Relaxed structures from a DFT study of the aqueous equilibrium [Pb(NH3)3(H2O)2]²⁺ + NH3 ⇌ [Pb(NH3)4(H2O)]²⁺ + H2O

They can include metastable forms and fragments. Learned potentials proposed many of the starting structures.

A dissolved species (12 H, 4 N and 1 Pb atoms, charge +2, singlet), relaxed in B3LYP-D4 in a continuum of water:
17
pbc="F F F"
Pb 0.644 0.03 -1.229
N -0.572 1.682 0.169
H -1.391 2.057 -0.317
H 0.024 2.474 0.423
H -0.905 1.26 1.041
N 0.217 -1.693 0.507
H -0.324 -2.478 0.135
H -0.312 -1.306 1.294
H 1.089 -2.073 0.885
N -1.889 -0.604 -1.563
H -1.981 -1.525 -1.999
H -2.356 0.064 -2.181
H -2.425 -0.631 -0.692
N 2.353 0.62 0.681
H 3.131 -0.044 0.695
H 2.758 1.549 0.536
H 1.94 0.617 1.617

A dissolved species (14 H, 4 N, 1 O and 1 Pb atoms, charge +2, singlet), relaxed in B3LYP-D4 in a continuum of water:
20
pbc="F F F"
Pb -0.665 0.516 -0.705
N 1.414 1.791 -0.019
H 1.965 2.076 -0.832
H 2.028 1.23 0.578
H 1.18 2.639 0.503
N 0.408 -1.387 0.462
H 1.38 -1.19 0.714
H -0.086 -1.636 1.322
H 0.412 -2.217 -0.136
N -1.109 1.077 1.826
H -1.948 0.601 2.163
H -0.341 0.806 2.445
H -1.261 2.08 1.96
N 1.182 -0.391 -2.414
H 0.879 -1.259 -2.863
H 2.088 -0.58 -1.979
H 1.346 0.288 -3.162
O -2.64 -1.523 -0.187
H -3.52 -1.196 -0.433
H -2.715 -1.725 0.758

A dissolved species (14 H, 4 N, 1 O and 1 Pb atoms, charge +2, singlet), relaxed in B3LYP-D4 in a continuum of water:
20
pbc="F F F"
Pb 0.384 -0.873 0.54
N -1.872 -0.038 1.607
H -2.446 -0.826 1.917
H -1.693 0.542 2.431
H -2.446 0.518 0.968
N 0.179 1.443 -0.316
H 1.093 1.815 -0.588
H -0.426 1.499 -1.139
H -0.207 2.072 0.392
N -1.319 -1.411 -1.25
H -0.949 -2.084 -1.926
H -1.601 -0.58 -1.777
H -2.169 -1.818 -0.851
N 1.836 -0.849 -1.701
H 1.376 -0.371 -2.48
H 2.737 -0.386 -1.557
H 2.039 -1.802 -2.013
O 1.445 0.976 2.507
H 2.041 0.494 3.102
H 1.998 1.68 2.133

A dissolved species (12 H, 4 N and 1 Pb atoms, charge +2, singlet), relaxed in B3LYP-D4 in a continuum of water:
17
pbc="F F F"
Pb 0.302 -1.264 0.455
N -0.323 0.258 2.511
H -0.571 1.217 2.257
H 0.455 0.315 3.173
H -1.119 -0.132 3.023
N -1.743 -0.084 -0.3
H -1.534 0.875 -0.589
H -2.446 -0.03 0.443
H -2.176 -0.555 -1.099
N 1.566 0.829 0.031
H 2.299 0.692 -0.669
H 0.952 1.573 -0.313
H 2.016 1.177 0.882
N 0.55 -1.213 -2.167
H 0.355 -0.299 -2.583
H 1.499 -1.474 -2.448
H -0.084 -1.885 -2.607

A dissolved species (14 H, 4 N, 1 O and 1 Pb atoms, charge +2, singlet), relaxed in B3LYP-D4 in a continuum of water:
20
pbc="F F F"
Pb 0.18 -0.686 0.848
N -1.589 0.97 1.985
H -1.61 1.9 1.559
H -2.54 0.597 1.935
H -1.374 1.103 2.976
N 1.914 -0.91 -1.114
H 1.702 -1.72 -1.701
H 2.862 -1.044 -0.754
H 1.94 -0.093 -1.729
N -1.041 0.347 -1.045
H -0.772 -0.054 -1.947
H -2.049 0.203 -0.938
H -0.887 1.356 -1.103
N 1.414 1.523 0.921
H 2.424 1.394 0.816
H 1.113 2.159 0.178
H 1.261 2.005 1.81
O -1.154 -2.74 -0.672
H -0.838 -3.618 -0.406
H -0.955 -2.691 -1.621

A dissolved species with 12 outer waters (38 H, 4 N, 13 O and 1 Pb atoms, charge +2, singlet), relaxed in B3LYP-D4 in a continuum of water:
56
pbc="F F F"
Pb -2.229 0.993 -0.535
N -0.482 2.832 -0.477
H 0.429 2.429 -0.716
H -0.392 3.284 0.434
H -0.683 3.564 -1.163
N -0.374 -0.263 0.413
H 0.326 0.339 0.845
H -0.727 -0.888 1.139
H 0.102 -0.842 -0.277
N -2.114 1.683 2.082
H -2.704 1.082 2.662
H -1.159 1.626 2.451
H -2.441 2.641 2.224
N -0.804 0.716 -2.704
H -0.895 -0.206 -3.135
H 0.188 0.852 -2.477
H -1.063 1.413 -3.405
O -2.482 -1.829 -1.044
H -3.397 -2.087 -1.298
H -2.233 -2.398 -0.269
O 0.915 1.329 2.968
H 1.164 1.792 3.781
H 1.565 1.636 2.276
O -0.509 -2.426 -2.801
H -1.271 -2.263 -2.184
H -0.603 -3.345 -3.092
O 2.013 0.93 -1.4
H 2.003 -0.053 -1.44
H 2.691 1.22 -2.051
O 2.641 2.053 1.035
H 2.547 3.014 0.849
H 2.427 1.607 0.179
O 1.191 -3.17 1.009
H 1.455 -2.7 0.188
H 1.217 -2.494 1.721
O -1.606 -3.382 1.013
H -1.765 -2.9 1.858
H -0.622 -3.373 0.932
O 2.324 4.795 0.57
H 1.662 4.934 -0.126
H 3.125 5.225 0.23
O 1.779 -1.872 -1.442
H 0.986 -2.116 -1.99
H 2.534 -2.3 -1.873
O -1.71 -1.961 3.4
H -2.183 -1.117 3.367
H -0.752 -1.719 3.392
O 3.91 1.911 -3.179
H 4.785 1.502 -3.087
H 3.682 1.782 -4.114
O 0.982 -1.38 3.204
H 1.024 -0.39 3.141
H 1.515 -1.616 3.978
O -5.065 -2.448 -1.849
H -5.727 -2.259 -1.165
H -5.19 -3.389 -2.05

A dissolved species with 12 outer waters (36 H, 4 N, 12 O and 1 Pb atoms, charge +2, singlet), relaxed in B3LYP-D4 in a continuum of water:
53
pbc="F F F"
Pb 2.287 1.119 -1.296
N 0.774 -0.785 -1.567
H 1.253 -1.67 -1.369
H 0.387 -0.834 -2.512
H -0.009 -0.706 -0.905
N 0.229 2.23 -2.539
H -0.272 2.874 -1.919
H -0.453 1.546 -2.874
H 0.54 2.765 -3.353
N 3.025 -0.518 0.636
H 3.918 -0.24 1.049
H 3.137 -1.463 0.258
H 2.347 -0.589 1.397
N 0.817 1.779 0.559
H 0.308 2.643 0.35
H 0.121 1.043 0.718
H 1.334 1.913 1.43
O -3.226 2.398 -1.611
H -2.515 2.983 -1.243
H -2.803 1.911 -2.335
O 2.061 -3.37 -0.506
H 2.839 -3.97 -0.557
H 1.777 -3.365 0.436
O 0.27 -0.798 3.033
H 0.873 -0.043 3.103
H -0.293 -0.61 2.24
O 1.017 -3.249 2.08
H 1.269 -3.852 2.795
H 0.875 -2.365 2.503
O -2.24 2.952 2.12
H -1.498 2.552 2.599
H -2.718 2.191 1.712
O -3.465 0.948 0.666
H -3.479 1.409 -0.214
H -4.365 0.622 0.82
O -1.411 -3.342 0.662
H -0.61 -3.443 1.223
H -1.112 -3.647 -0.225
O -1.311 3.879 -0.328
H -1.627 3.674 0.583
H -1.372 4.856 -0.43
O 4.285 -5.014 -0.772
H 4.048 -5.923 -1.014
H 4.803 -5.109 0.043
O -0.24 -4.197 -1.738
H -0.405 -3.586 -2.472
H 0.642 -3.929 -1.377
O -1.194 -0.603 0.736
H -1.384 -1.571 0.665
H -2.061 -0.138 0.717
O -1.426 6.631 -0.734
H -1.586 7.143 0.075
H -2.163 6.87 -1.318

A dissolved species with 12 outer waters (40 H, 4 N, 14 O and 1 Pb atoms, charge +2, singlet), relaxed in B3LYP-D4 in a continuum of water:
59
pbc="F F F"
Pb -0.712 0.17 -0.986
N 0.238 -0.338 1.239
H 0.372 -1.344 1.348
H 1.151 0.109 1.328
H -0.339 -0.021 2.02
N 1.279 1.665 -1.345
H 0.978 2.571 -1.709
H 1.736 1.828 -0.442
H 1.986 1.286 -1.981
N -1.158 2.388 0.425
H -0.417 2.553 1.11
H -2.039 2.349 0.944
H -1.198 3.21 -0.181
N 1.18 -1.652 -1.264
H 1.424 -1.865 -2.232
H 2.042 -1.4 -0.773
H 0.802 -2.499 -0.834
O -3.167 -0.545 0.502
O -1.912 -3.071 -2.212
H -3.637 -1.004 -0.235
H -2.888 -1.239 1.137
H -1.356 -2.484 -2.773
H -1.479 -3.128 -1.331
O 3.699 0.162 -2.564
H 3.774 -0.007 -1.592
H 4.544 0.55 -2.833
O -0.632 -1.364 -4.022
H -0.999 -1.504 -4.907
H 0.342 -1.283 -4.156
O 3.65 -0.28 0.147
H 3.321 0.491 0.668
H 4.476 -0.548 0.577
O -4.233 -1.767 -1.701
H -3.416 -2.286 -1.93
H -4.927 -2.429 -1.565
O -1.584 0.434 3.631
H -2.367 0.872 3.205
H -1.77 0.436 4.582
O 2.097 -1.111 -4.394
H 2.694 -0.687 -3.732
H 2.532 -1.945 -4.629
O 2.637 1.898 1.517
H 1.906 2.039 2.159
H 2.879 2.79 1.179
O 0.589 2.266 3.397
H -0.186 1.666 3.482
H 0.22 3.161 3.432
O -2.133 -2.138 2.543
H -2.752 -2.643 3.09
H -1.923 -1.324 3.055
O -3.626 1.496 2.18
H -3.628 0.76 1.514
H -4.513 1.505 2.569
O 3.344 4.338 0.402
H 2.631 4.665 -0.171
H 3.493 5.056 1.037
O -0.851 -3.432 0.371
H -0.886 -4.379 0.57
H -1.289 -2.996 1.134
